Relaxed structures from a DFT study of interstitial C at the 1/2⟨111⟩ edge dislocation in Ta (Im-3m)

They can include metastable forms and reference structures, such as a clean host or a free molecule. Learned potentials proposed many of the starting structures, and made any amorphous part.

The defect in the dipole's cell (CTa414), relaxed in PBEsol with the first 227 atoms held:
415
Lattice="32.7401 0 0 0.522 27.8847 -2.6796 0 0 8.0389" pbc="T T T"
Ta 11.855 17.828 -1.352
Ta 6.124 22.392 -1.351
Ta 9.01 22.459 -1.354
Ta 11.891 22.471 -1.352
Ta 3.021 26.77 -1.357
Ta 6.016 26.922 -1.368
Ta 8.977 27.024 -1.365
Ta 3.545 17.599 -1.323
Ta 6.289 17.736 -1.341
Ta 9.064 17.816 -1.35
Ta 11.919 27.045 -1.347
Ta 14.866 26.98 -1.337
Ta 6.184 5.792 -0.051
Ta 9.29 5.956 -0.074
Ta 5.526 10.532 -0.064
Ta 8.22 10.731 -0.057
Ta 0.45 1.016 0.001
Ta 3.452 1.175 -0.011
Ta 6.456 1.334 -0.024
Ta 15.372 1.312 -0.002
Ta 9.433 1.44 -0.022
Ta 12.394 1.43 0
Ta 24.4 5.441 -0.013
Ta 27.278 5.415 -0.011
Ta 30.16 5.448 -0.01
Ta 0.31 5.53 -0.017
Ta 21.514 5.519 -0.007
Ta 3.221 5.647 -0.031
Ta 18.609 5.633 0.006
Ta 15.654 5.775 0.022
Ta 30.071 10.093 -0.016
Ta 32.836 10.195 -0.029
Ta 2.827 10.346 -0.049
Ta 18.999 10.337 0.022
Ta 16.301 10.52 0.037
Ta 13.612 10.721 0.035
Ta 10.917 10.816 -0.008
Ta 2.711 15.147 0.001
Ta 5.425 15.317 -0.012
Ta 8.166 15.443 -0.017
Ta 13.68 15.44 -0.005
Ta 10.923 15.487 -0.01
Ta 5.278 20.05 0.007
Ta 8.097 20.133 -0.005
Ta 13.757 20.134 -0.019
Ta 10.927 20.164 -0.012
Ta 5.075 24.625 -0.025
Ta 8.014 24.724 -0.022
Ta 13.852 24.733 -0.004
Ta 10.933 24.766 -0.014
Ta 12.561 5.95 0.053
Ta 7.46 8.271 1.176
Ta 10.058 8.4 1.231
Ta 32.152 3.226 1.341
Ta 2.375 3.358 1.334
Ta 17.459 3.445 1.331
Ta 5.379 3.523 1.317
Ta 14.437 3.62 1.349
Ta 8.407 3.675 1.308
Ta 11.422 3.705 1.332
Ta 26.337 7.727 1.329
Ta 29.168 7.74 1.324
Ta 23.509 7.775 1.338
Ta 31.992 7.807 1.313
Ta 2.052 7.918 1.29
Ta 4.8 8.064 1.252
Ta 1.853 12.686 1.319
Ta 4.556 12.866 1.307
Ta 7.261 13.045 1.297
Ta 10 13.134 1.318
Ta 7.211 17.77 1.335
Ta 9.994 17.827 1.328
Ta 12.784 17.816 1.326
Ta 4.193 22.325 1.336
Ta 7.087 22.419 1.327
Ta 9.971 22.469 1.326
Ta 12.85 22.462 1.329
Ta 4.022 26.824 1.318
Ta 7.006 26.964 1.311
Ta 9.959 27.041 1.319
Ta 12.899 27.032 1.338
Ta 20.7 7.869 1.353
Ta 17.931 8 1.388
Ta 15.235 8.176 1.435
Ta 15.479 12.982 1.357
Ta 12.756 13.113 1.352
Ta 4.455 17.65 1.35
Ta 12.629 8.385 1.503
Ta 4.202 5.692 2.644
Ta 7.202 5.856 2.614
Ta 10.363 5.958 2.646
Ta 1.011 10.242 2.645
Ta 3.728 10.404 2.624
Ta 6.424 10.602 2.617
Ta 9.121 10.777 2.63
Ta 1.449 1.067 2.677
Ta 4.454 1.229 2.664
Ta 16.371 1.258 2.674
Ta 7.45 1.376 2.654
Ta 13.385 1.398 2.68
Ta 10.42 1.453 2.664
Ta 25.359 5.426 2.667
Ta 28.238 5.42 2.67
Ta 22.477 5.488 2.669
Ta 31.122 5.47 2.668
Ta 1.277 5.566 2.659
Ta 19.581 5.592 2.681
Ta 16.645 5.724 2.694
Ta 13.601 5.907 2.734
Ta 30.996 10.12 2.661
Ta 19.905 10.285 2.695
Ta 17.199 10.456 2.713
Ta 14.51 10.66 2.716
Ta 11.815 10.803 2.696
Ta 3.613 15.205 2.676
Ta 6.336 15.366 2.664
Ta 14.595 15.405 2.675
Ta 9.084 15.467 2.664
Ta 11.843 15.481 2.672
Ta 6.216 20.083 2.682
Ta 9.04 20.15 2.671
Ta 11.871 20.161 2.666
Ta 6.058 24.664 2.655
Ta 8.988 24.746 2.66
Ta 11.906 24.763 2.67
Ta 8.321 8.349 3.827
Ta 5.696 8.124 3.917
Ta 30.196 3.165 4.017
Ta 0.395 3.265 4.02
Ta 3.371 3.411 4.008
Ta 18.457 3.39 4.005
Ta 6.389 3.582 3.99
Ta 15.448 3.561 4.022
Ta 9.412 3.696 3.997
Ta 12.428 3.689 4.02
Ta 27.281 7.724 4.008
Ta 0.189 7.84 3.988
Ta 21.633 7.833 4.026
Ta 24.45 7.754 4.015
Ta 30.111 7.757 4.001
Ta 2.975 7.963 3.957
Ta 10.906 8.393 4.021
Ta 2.755 12.745 3.994
Ta 5.456 12.93 3.983
Ta 16.379 12.921 4.033
Ta 8.17 13.087 3.979
Ta 10.92 13.139 4.009
Ta 13.668 13.081 4.038
Ta 5.37 17.695 4.024
Ta 8.136 17.797 4.011
Ta 10.925 17.831 4.008
Ta 13.711 17.797 4.004
Ta 5.159 22.36 4.012
Ta 8.049 22.442 4.005
Ta 13.809 22.446 4.009
Ta 10.931 22.473 4.006
Ta 5.021 26.875 3.994
Ta 7.993 26.998 3.992
Ta 10.939 27.048 4.005
Ta 13.882 27.01 4.021
Ta 18.849 7.953 4.055
Ta 16.126 8.109 4.093
Ta 13.497 8.335 4.184
Ta 5.456 1.284 5.339
Ta 8.444 1.413 5.335
Ta 26.318 5.417 5.347
Ta 29.198 5.43 5.35
Ta 23.439 5.462 5.347
Ta 32.085 5.498 5.346
Ta 2.246 5.605 5.333
Ta 5.189 5.74 5.317
Ta 8.249 5.922 5.276
Ta 29.143 10.073 5.346
Ta 31.918 10.155 5.336
Ta 1.921 10.292 5.318
Ta 4.627 10.466 5.299
Ta 7.32 10.672 5.3
Ta 10.018 10.806 5.327
Ta 7.25 15.409 5.342
Ta 10.004 15.482 5.346
Ta 12.814 20.15 5.343
Ta 9.983 20.16 5.349
Ta 4.088 24.581 5.337
Ta 7.038 24.697 5.336
Ta 9.961 24.76 5.342
Ta 2.45 1.121 5.352
Ta 11.407 1.449 5.353
Ta 14.378 1.357 5.36
Ta 20.549 5.554 5.356
Ta 17.63 5.677 5.368
Ta 14.644 5.837 5.394
Ta 11.507 5.959 5.377
Ta 20.815 10.236 5.369
Ta 18.097 10.394 5.388
Ta 15.404 10.589 5.397
Ta 12.712 10.77 5.39
Ta 4.518 15.263 5.351
Ta 12.762 15.465 5.354
Ta 4.345 20.013 5.374
Ta 7.156 20.11 5.358
Ta 12.879 24.753 5.352
Ta 9.189 8.391 6.52
Ta 3.892 8.011 6.624
Ta 6.586 8.191 6.572
Ta 31.172 3.193 6.699
Ta 1.382 3.31 6.697
Ta 19.451 3.338 6.679
Ta 4.373 3.466 6.682
Ta 16.456 3.501 6.696
Ta 7.401 3.637 6.664
Ta 10.419 3.708 6.684
Ta 13.432 3.663 6.708
Ta 25.393 7.737 6.691
Ta 28.225 7.728 6.686
Ta 22.569 7.802 6.701
Ta 31.052 7.78 6.677
Ta 1.123 7.877 6.66
Ta 19.771 7.909 6.722
Ta 0.948 12.629 6.683
Ta 3.656 12.804 6.67
Ta 6.357 12.991 6.659
Ta 14.575 13.037 6.719
Ta 9.083 13.117 6.666
Ta 11.839 13.132 6.7
Ta 17.023 8.051 6.76
Ta 14.357 8.252 6.83
Ta 11.758 8.401 6.805
Ta 25.495 17.092 -1.414
Ta 22.794 17.283 -1.422
Ta 20.103 17.491 -1.4
Ta 17.387 17.647 -1.375
Ta 14.633 17.767 -1.359
Ta 23.558 22.091 -1.415
Ta 20.526 22.223 -1.373
Ta 17.643 22.335 -1.361
Ta 14.765 22.424 -1.352
Ta 23.827 26.55 -1.351
Ta 28.197 17.053 -1.345
Ta 30.899 17.214 -1.299
Ta 0.844 17.423 -1.3
Ta 26.853 21.948 -1.279
Ta 30.023 21.98 -1.271
Ta 33.03 22.157 -1.315
Ta 3.225 22.288 -1.336
Ta 26.803 26.443 -1.344
Ta 29.767 26.478 -1.33
Ta 32.756 26.61 -1.339
Ta 20.832 26.693 -1.349
Ta 17.836 26.849 -1.339
Ta 24.771 19.605 -0.265
Ta 24.54 14.801 -0.061
Ta 21.827 14.967 -0.054
Ta 22.094 19.789 -0.13
Ta 19.355 19.934 -0.06
Ta 27.272 0.842 -0.004
Ta 24.33 0.886 -0.017
Ta 30.217 0.89 0.006
Ta 21.364 0.999 -0.021
Ta 18.37 1.152 -0.012
Ta 24.493 10.088 -0.012
Ta 27.281 10.053 -0.015
Ta 21.729 10.191 0.002
Ta 27.291 14.733 -0.022
Ta 30.041 14.793 0.015
Ta 32.754 14.959 0.013
Ta 19.126 15.148 -0.03
Ta 16.416 15.311 -0.012
Ta 27.364 19.426 -0.01
Ta 2.498 19.93 0.041
Ta 16.569 20.05 -0.032
Ta 25.773 24.223 0.013
Ta 28.794 24.181 0.02
Ta 31.822 24.311 0.012
Ta 22.737 24.372 0.008
Ta 2.102 24.483 -0.01
Ta 19.74 24.507 -0.005
Ta 16.777 24.641 0.002
Ta 32.525 19.769 0.084
Ta 29.914 19.548 0.178
Ta 23.705 17.24 1.239
Ta 26.307 3.127 1.328
Ta 29.223 3.143 1.336
Ta 23.385 3.184 1.32
Ta 20.44 3.295 1.318
Ta 26.362 12.398 1.315
Ta 29.124 12.413 1.329
Ta 23.61 12.48 1.31
Ta 31.872 12.523 1.331
Ta 20.884 12.629 1.325
Ta 18.179 12.799 1.343
Ta 26.395 17.073 1.281
Ta 21.015 17.437 1.261
Ta 18.302 17.6 1.293
Ta 15.557 17.734 1.315
Ta 24.554 22.016 1.291
Ta 21.542 22.175 1.289
Ta 18.615 22.295 1.312
Ta 15.725 22.397 1.324
Ta 27.786 26.431 1.343
Ta 24.819 26.501 1.331
Ta 30.755 26.51 1.349
Ta 21.83 26.647 1.329
Ta 1.015 26.661 1.334
Ta 18.83 26.799 1.34
Ta 15.85 26.943 1.344
Ta 29.095 17.098 1.359
Ta 31.794 17.285 1.385
Ta 1.741 17.488 1.373
Ta 27.833 21.907 1.405
Ta 31.02 22.042 1.4
Ta 1.273 22.203 1.36
Ta 25.606 19.522 2.473
Ta 22.983 19.725 2.492
Ta 25.449 14.759 2.627
Ta 22.728 14.903 2.619
Ta 20.03 15.088 2.642
Ta 20.274 19.888 2.594
Ta 17.504 20.015 2.635
Ta 28.252 0.846 2.68
Ta 25.313 0.862 2.663
Ta 31.203 0.926 2.686
Ta 22.356 0.958 2.658
Ta 19.367 1.101 2.664
Ta 25.421 10.067 2.665
Ta 28.212 10.057 2.666
Ta 22.647 10.151 2.675
Ta 28.214 14.731 2.671
Ta 30.95 14.84 2.697
Ta 0.914 15.021 2.689
Ta 17.324 15.26 2.662
Ta 0.674 19.828 2.75
Ta 3.418 19.973 2.707
Ta 14.696 20.11 2.657
Ta 26.769 24.18 2.683
Ta 29.798 24.209 2.705
Ta 23.76 24.276 2.669
Ta 32.836 24.371 2.685
Ta 3.099 24.534 2.664
Ta 20.74 24.457 2.671
Ta 17.761 24.599 2.679
Ta 14.823 24.708 2.678
Ta 28.169 19.45 2.776
Ta 30.756 19.619 2.824
Ta 24.6 17.128 3.914
Ta 21.904 17.368 3.932
Ta 22.489 22.122 3.95
Ta 27.279 3.122 4.01
Ta 24.36 3.158 4.003
Ta 21.424 3.252 3.998
Ta 24.523 12.439 3.991
Ta 27.283 12.387 4.001
Ta 30.045 12.439 4.01
Ta 21.786 12.57 3.997
Ta 32.784 12.572 4.008
Ta 19.078 12.74 4.018
Ta 27.308 17.012 3.976
Ta 2.643 17.546 4.045
Ta 19.203 17.547 3.963
Ta 16.477 17.694 3.989
Ta 25.553 21.925 4.022
Ta 2.253 22.246 4.03
Ta 19.576 22.26 3.986
Ta 16.686 22.367 3.998
Ta 28.773 26.444 4.027
Ta 25.814 26.464 4.009
Ta 22.83 26.588 4.007
Ta 31.754 26.558 4.024
Ta 2.02 26.717 4.008
Ta 19.826 26.75 4.015
Ta 16.841 26.898 4.023
Ta 30.004 17.15 4.051
Ta 32.689 17.355 4.062
Ta 28.92 21.922 4.086
Ta 32.034 22.103 4.055
Ta 23.763 19.537 5.113
Ta 26.47 19.365 5.216
Ta 26.294 0.844 5.347
Ta 23.345 0.918 5.341
Ta 20.368 1.046 5.342
Ta 26.351 10.055 5.344
Ta 26.368 14.729 5.322
Ta 23.628 14.841 5.298
Ta 20.923 15.024 5.316
Ta 18.224 15.202 5.336
Ta 21.129 19.845 5.265
Ta 18.421 19.976 5.309
Ta 15.632 20.082 5.332
Ta 24.766 24.279 5.343
Ta 29.232 0.863 5.363
Ta 32.194 0.968 5.364
Ta 17.369 1.207 5.352
Ta 23.568 10.115 5.35
Ta 29.132 14.754 5.365
Ta 31.855 14.897 5.375
Ta 1.813 15.085 5.365
Ta 15.507 15.361 5.351
Ta 1.581 19.882 5.415
Ta 27.787 24.179 5.361
Ta 30.812 24.259 5.376
Ta 1.101 24.43 5.355
Ta 21.733 24.397 5.355
Ta 18.749 24.556 5.356
Ta 15.8 24.678 5.359
Ta 29.044 19.49 5.528
Ta 31.633 19.696 5.466
C 25.186 20.888 5.965
Ta 25.334 3.137 6.685
Ta 28.25 3.128 6.692
Ta 22.406 3.215 6.678
Ta 25.442 12.411 6.672
Ta 28.203 12.396 6.685
Ta 22.696 12.521 6.672
Ta 30.958 12.479 6.692
Ta 19.977 12.682 6.692
Ta 17.277 12.857 6.707

The defect in the dipole's cell (CTa414), relaxed in PBEsol with the first 229 atoms held:
415
Lattice="32.7401 0 0 0.522 27.8847 -2.6796 0 0 8.0389" pbc="T T T"
Ta 11.855 17.828 -1.352
Ta 14.636 17.769 -1.359
Ta 6.124 22.392 -1.351
Ta 14.77 22.425 -1.352
Ta 9.01 22.459 -1.354
Ta 11.891 22.471 -1.352
Ta 6.016 26.922 -1.368
Ta 8.977 27.024 -1.365
Ta 6.289 17.736 -1.341
Ta 9.064 17.816 -1.35
Ta 11.919 27.045 -1.347
Ta 14.866 26.98 -1.337
Ta 6.184 5.792 -0.051
Ta 9.29 5.956 -0.074
Ta 5.526 10.532 -0.064
Ta 8.22 10.731 -0.057
Ta 3.452 1.175 -0.011
Ta 6.456 1.334 -0.024
Ta 15.372 1.312 -0.002
Ta 9.433 1.44 -0.022
Ta 12.394 1.43 0
Ta 0.31 5.53 -0.017
Ta 21.514 5.519 -0.007
Ta 3.221 5.647 -0.031
Ta 18.609 5.633 0.006
Ta 15.654 5.775 0.022
Ta 24.496 10.09 -0.008
Ta 27.282 10.057 -0.012
Ta 30.071 10.093 -0.016
Ta 21.73 10.191 0.004
Ta 32.836 10.195 -0.029
Ta 2.827 10.346 -0.049
Ta 18.999 10.337 0.022
Ta 16.301 10.52 0.037
Ta 13.612 10.721 0.035
Ta 10.917 10.816 -0.008
Ta 2.711 15.147 0.001
Ta 5.425 15.317 -0.012
Ta 16.416 15.313 -0.011
Ta 8.166 15.443 -0.017
Ta 13.68 15.44 -0.005
Ta 10.923 15.487 -0.01
Ta 5.278 20.05 0.007
Ta 8.097 20.133 -0.005
Ta 13.757 20.134 -0.019
Ta 10.927 20.164 -0.012
Ta 8.014 24.724 -0.022
Ta 13.852 24.733 -0.004
Ta 10.933 24.766 -0.014
Ta 12.561 5.95 0.053
Ta 7.46 8.271 1.176
Ta 10.058 8.4 1.231
Ta 2.375 3.358 1.334
Ta 17.459 3.445 1.331
Ta 5.379 3.523 1.317
Ta 14.437 3.62 1.349
Ta 8.407 3.675 1.308
Ta 11.422 3.705 1.332
Ta 26.337 7.727 1.329
Ta 29.168 7.74 1.324
Ta 23.509 7.775 1.338
Ta 31.992 7.807 1.313
Ta 2.052 7.918 1.29
Ta 4.8 8.064 1.252
Ta 31.87 12.525 1.331
Ta 20.884 12.626 1.33
Ta 1.853 12.686 1.319
Ta 18.179 12.797 1.345
Ta 4.556 12.866 1.307
Ta 7.261 13.045 1.297
Ta 10 13.134 1.318
Ta 15.557 17.735 1.316
Ta 7.211 17.77 1.335
Ta 9.994 17.827 1.328
Ta 12.784 17.816 1.326
Ta 7.087 22.419 1.327
Ta 9.971 22.469 1.326
Ta 12.85 22.462 1.329
Ta 15.854 26.941 1.343
Ta 7.006 26.964 1.311
Ta 9.959 27.041 1.319
Ta 12.899 27.032 1.338
Ta 20.7 7.869 1.353
Ta 17.931 8 1.388
Ta 15.235 8.176 1.435
Ta 15.479 12.982 1.357
Ta 12.756 13.113 1.352
Ta 4.455 17.65 1.35
Ta 12.629 8.385 1.503
Ta 4.202 5.692 2.644
Ta 7.202 5.856 2.614
Ta 10.363 5.958 2.646
Ta 1.011 10.242 2.645
Ta 3.728 10.404 2.624
Ta 6.424 10.602 2.617
Ta 9.121 10.777 2.63
Ta 4.454 1.229 2.664
Ta 16.371 1.258 2.674
Ta 7.45 1.376 2.654
Ta 13.385 1.398 2.68
Ta 10.42 1.453 2.664
Ta 31.122 5.47 2.668
Ta 1.277 5.566 2.659
Ta 19.581 5.592 2.681
Ta 16.645 5.724 2.694
Ta 13.601 5.907 2.734
Ta 25.423 10.071 2.669
Ta 28.213 10.061 2.667
Ta 30.996 10.12 2.661
Ta 22.649 10.151 2.679
Ta 19.905 10.285 2.695
Ta 17.199 10.456 2.713
Ta 14.51 10.66 2.716
Ta 11.815 10.803 2.696
Ta 3.613 15.205 2.676
Ta 17.322 15.259 2.665
Ta 6.336 15.366 2.664
Ta 14.595 15.405 2.675
Ta 9.084 15.467 2.664
Ta 11.843 15.481 2.672
Ta 6.216 20.083 2.682
Ta 9.04 20.15 2.671
Ta 14.699 20.112 2.657
Ta 11.871 20.161 2.666
Ta 6.058 24.664 2.655
Ta 8.988 24.746 2.66
Ta 14.828 24.707 2.678
Ta 11.906 24.763 2.67
Ta 8.321 8.349 3.827
Ta 5.696 8.124 3.917
Ta 3.371 3.411 4.008
Ta 18.457 3.39 4.005
Ta 6.389 3.582 3.99
Ta 15.448 3.561 4.022
Ta 9.412 3.696 3.997
Ta 12.428 3.689 4.02
Ta 27.281 7.724 4.008
Ta 0.189 7.84 3.988
Ta 21.633 7.833 4.026
Ta 24.45 7.754 4.015
Ta 30.111 7.757 4.001
Ta 2.975 7.963 3.957
Ta 10.906 8.393 4.021
Ta 21.789 12.573 4.006
Ta 32.78 12.575 4.008
Ta 2.755 12.745 3.994
Ta 19.079 12.739 4.021
Ta 5.456 12.93 3.983
Ta 16.379 12.921 4.033
Ta 8.17 13.087 3.979
Ta 10.92 13.139 4.009
Ta 13.668 13.081 4.038
Ta 5.37 17.695 4.024
Ta 16.476 17.695 3.991
Ta 8.136 17.797 4.011
Ta 10.925 17.831 4.008
Ta 13.711 17.797 4.004
Ta 8.049 22.442 4.005
Ta 13.809 22.446 4.009
Ta 10.931 22.473 4.006
Ta 5.021 26.875 3.994
Ta 7.993 26.998 3.992
Ta 10.939 27.048 4.005
Ta 13.882 27.01 4.021
Ta 18.849 7.953 4.055
Ta 16.126 8.109 4.093
Ta 13.497 8.335 4.184
Ta 5.456 1.284 5.339
Ta 8.444 1.413 5.335
Ta 32.085 5.498 5.346
Ta 2.246 5.605 5.333
Ta 5.189 5.74 5.317
Ta 8.249 5.922 5.276
Ta 26.352 10.06 5.348
Ta 29.143 10.073 5.346
Ta 31.918 10.155 5.336
Ta 1.921 10.292 5.318
Ta 4.627 10.466 5.299
Ta 7.32 10.672 5.3
Ta 10.018 10.806 5.327
Ta 18.225 15.203 5.339
Ta 7.25 15.409 5.342
Ta 10.004 15.482 5.346
Ta 12.814 20.15 5.343
Ta 15.638 20.085 5.333
Ta 9.983 20.16 5.349
Ta 7.038 24.697 5.336
Ta 9.961 24.76 5.342
Ta 11.407 1.449 5.353
Ta 14.378 1.357 5.36
Ta 20.549 5.554 5.356
Ta 17.63 5.677 5.368
Ta 14.644 5.837 5.394
Ta 11.507 5.959 5.377
Ta 23.571 10.117 5.355
Ta 20.815 10.236 5.369
Ta 18.097 10.394 5.388
Ta 15.404 10.589 5.397
Ta 12.712 10.77 5.39
Ta 4.518 15.263 5.351
Ta 15.508 15.362 5.352
Ta 12.762 15.465 5.354
Ta 7.156 20.11 5.358
Ta 12.879 24.753 5.352
Ta 9.189 8.391 6.52
Ta 3.892 8.011 6.624
Ta 6.586 8.191 6.572
Ta 4.373 3.466 6.682
Ta 16.456 3.501 6.696
Ta 7.401 3.637 6.664
Ta 10.419 3.708 6.684
Ta 13.432 3.663 6.708
Ta 25.393 7.737 6.691
Ta 28.225 7.728 6.686
Ta 22.569 7.802 6.701
Ta 31.052 7.78 6.677
Ta 1.123 7.877 6.66
Ta 19.771 7.909 6.722
Ta 0.948 12.629 6.683
Ta 19.98 12.682 6.695
Ta 3.656 12.804 6.67
Ta 17.279 12.858 6.708
Ta 6.357 12.991 6.659
Ta 14.575 13.037 6.719
Ta 9.083 13.117 6.666
Ta 11.839 13.132 6.7
Ta 17.023 8.051 6.76
Ta 14.357 8.252 6.83
Ta 11.758 8.401 6.805
Ta 25.483 17.108 -1.367
Ta 22.792 17.28 -1.393
Ta 20.1 17.482 -1.398
Ta 17.387 17.649 -1.375
Ta 23.624 22.042 -1.42
Ta 20.602 22.199 -1.383
Ta 17.667 22.329 -1.366
Ta 26.834 26.526 -1.417
Ta 29.777 26.491 -1.354
Ta 23.81 26.555 -1.402
Ta 20.821 26.682 -1.375
Ta 3.026 26.773 -1.359
Ta 17.839 26.839 -1.35
Ta 28.175 17.053 -1.285
Ta 30.882 17.222 -1.283
Ta 0.834 17.43 -1.296
Ta 3.542 17.599 -1.323
Ta 33.054 22.158 -1.313
Ta 3.238 22.283 -1.334
Ta 32.758 26.614 -1.347
Ta 26.853 21.967 -1.242
Ta 30.036 21.976 -1.239
Ta 24.674 19.568 -0.176
Ta 25.608 24.447 -0.174
Ta 22.055 19.752 -0.117
Ta 19.353 19.932 -0.07
Ta 22.722 24.336 -0.059
Ta 24.324 0.9 -0.042
Ta 27.284 0.86 -0.034
Ta 30.224 0.9 -0.006
Ta 0.452 1.02 -0.002
Ta 21.355 0.989 -0.034
Ta 18.367 1.145 -0.02
Ta 24.4 5.446 -0.014
Ta 27.281 5.42 -0.014
Ta 30.162 5.45 -0.013
Ta 27.287 14.729 0.009
Ta 24.535 14.804 -0.029
Ta 30.038 14.788 0.033
Ta 21.82 14.955 -0.037
Ta 32.751 14.966 0.016
Ta 19.122 15.143 -0.025
Ta 2.489 19.923 0.037
Ta 16.573 20.053 -0.032
Ta 28.704 24.152 0.04
Ta 31.845 24.332 0.004
Ta 2.116 24.49 -0.01
Ta 19.762 24.484 -0.029
Ta 5.079 24.627 -0.022
Ta 16.792 24.633 -0.004
Ta 27.249 19.455 0.09
Ta 32.497 19.772 0.081
Ta 29.862 19.512 0.181
C 26.844 23.004 0.69
Ta 24.885 22.021 1.241
Ta 26.308 3.141 1.323
Ta 23.38 3.192 1.313
Ta 29.227 3.152 1.329
Ta 32.155 3.229 1.339
Ta 20.435 3.293 1.313
Ta 26.36 12.399 1.332
Ta 29.123 12.413 1.34
Ta 23.61 12.479 1.324
Ta 26.378 17.06 1.335
Ta 23.685 17.214 1.292
Ta 21 17.418 1.281
Ta 18.295 17.6 1.297
Ta 21.605 22.149 1.283
Ta 4.2 22.322 1.339
Ta 18.64 22.29 1.306
Ta 15.735 22.399 1.324
Ta 27.779 26.474 1.315
Ta 30.753 26.512 1.332
Ta 21.816 26.637 1.305
Ta 24.784 26.573 1.33
Ta 1.02 26.667 1.33
Ta 4.026 26.828 1.318
Ta 18.836 26.788 1.325
Ta 29.081 17.076 1.398
Ta 31.782 17.295 1.398
Ta 1.734 17.489 1.377
Ta 31.149 22.048 1.391
Ta 1.304 22.202 1.361
Ta 28.265 21.706 1.505
Ta 25.557 19.506 2.544
Ta 22.956 19.687 2.535
Ta 25.305 0.893 2.642
Ta 22.335 0.968 2.643
Ta 22.721 14.895 2.641
Ta 20.274 19.883 2.594
Ta 17.507 20.018 2.637
Ta 26.811 24.135 2.581
Ta 23.776 24.278 2.606
Ta 20.763 24.423 2.643
Ta 28.258 0.861 2.661
Ta 31.204 0.926 2.679
Ta 1.449 1.068 2.676
Ta 19.359 1.097 2.655
Ta 25.359 5.436 2.665
Ta 28.24 5.424 2.666
Ta 22.476 5.495 2.669
Ta 28.21 14.727 2.7
Ta 25.447 14.765 2.663
Ta 30.947 14.838 2.71
Ta 0.909 15.031 2.692
Ta 20.024 15.083 2.65
Ta 3.41 19.971 2.705
Ta 29.83 24.201 2.708
Ta 32.854 24.382 2.681
Ta 3.11 24.538 2.665
Ta 17.775 24.587 2.67
Ta 30.693 19.657 2.811
Ta 0.648 19.83 2.751
Ta 28.114 19.348 2.916
Ta 22.606 22.091 3.949
Ta 27.283 3.135 4.001
Ta 24.359 3.169 3.991
Ta 30.2 3.167 4.014
Ta 0.396 3.267 4.018
Ta 21.42 3.255 3.992
Ta 24.525 12.443 4.005
Ta 27.283 12.392 4.015
Ta 30.043 12.44 4.02
Ta 24.584 17.156 3.977
Ta 21.896 17.348 3.961
Ta 2.632 17.548 4.045
Ta 19.201 17.545 3.967
Ta 25.701 21.924 4.012
Ta 2.268 22.244 4.039
Ta 19.617 22.244 3.978
Ta 5.163 22.357 4.014
Ta 16.699 22.365 3.999
Ta 28.771 26.446 3.995
Ta 25.811 26.481 3.97
Ta 22.822 26.576 3.966
Ta 31.748 26.559 4.013
Ta 2.02 26.719 4.005
Ta 19.827 26.73 3.993
Ta 16.843 26.892 4.015
Ta 27.278 17.022 4.057
Ta 29.992 17.147 4.079
Ta 32.676 17.368 4.071
Ta 32.067 22.117 4.078
Ta 28.972 21.907 4.198
Ta 23.81 19.605 5.184
Ta 24.774 24.234 5.234
Ta 23.327 0.933 5.325
Ta 26.29 0.857 5.325
Ta 29.237 0.864 5.346
Ta 20.354 1.044 5.332
Ta 17.368 1.202 5.347
Ta 26.319 5.42 5.346
Ta 29.201 5.433 5.346
Ta 23.438 5.466 5.346
Ta 23.626 14.844 5.323
Ta 20.921 15.017 5.326
Ta 26.402 19.496 5.344
Ta 21.173 19.827 5.261
Ta 18.434 19.975 5.303
Ta 27.8 24.197 5.34
Ta 21.76 24.368 5.304
Ta 18.767 24.534 5.337
Ta 4.098 24.584 5.34
Ta 32.2 0.973 5.359
Ta 2.452 1.123 5.352
Ta 26.366 14.739 5.359
Ta 29.126 14.753 5.392
Ta 31.847 14.906 5.381
Ta 1.811 15.087 5.368
Ta 1.566 19.878 5.413
Ta 4.344 20.01 5.373
Ta 30.825 24.263 5.379
Ta 1.116 24.434 5.357
Ta 15.808 24.672 5.357
Ta 31.594 19.716 5.459
Ta 28.989 19.459 5.592
Ta 25.333 3.145 6.677
Ta 28.255 3.136 6.682
Ta 22.398 3.217 6.675
Ta 31.175 3.193 6.695
Ta 1.383 3.312 6.696
Ta 19.446 3.341 6.68
Ta 25.441 12.417 6.687
Ta 28.203 12.398 6.698
Ta 22.697 12.522 6.684
Ta 30.959 12.48 6.697
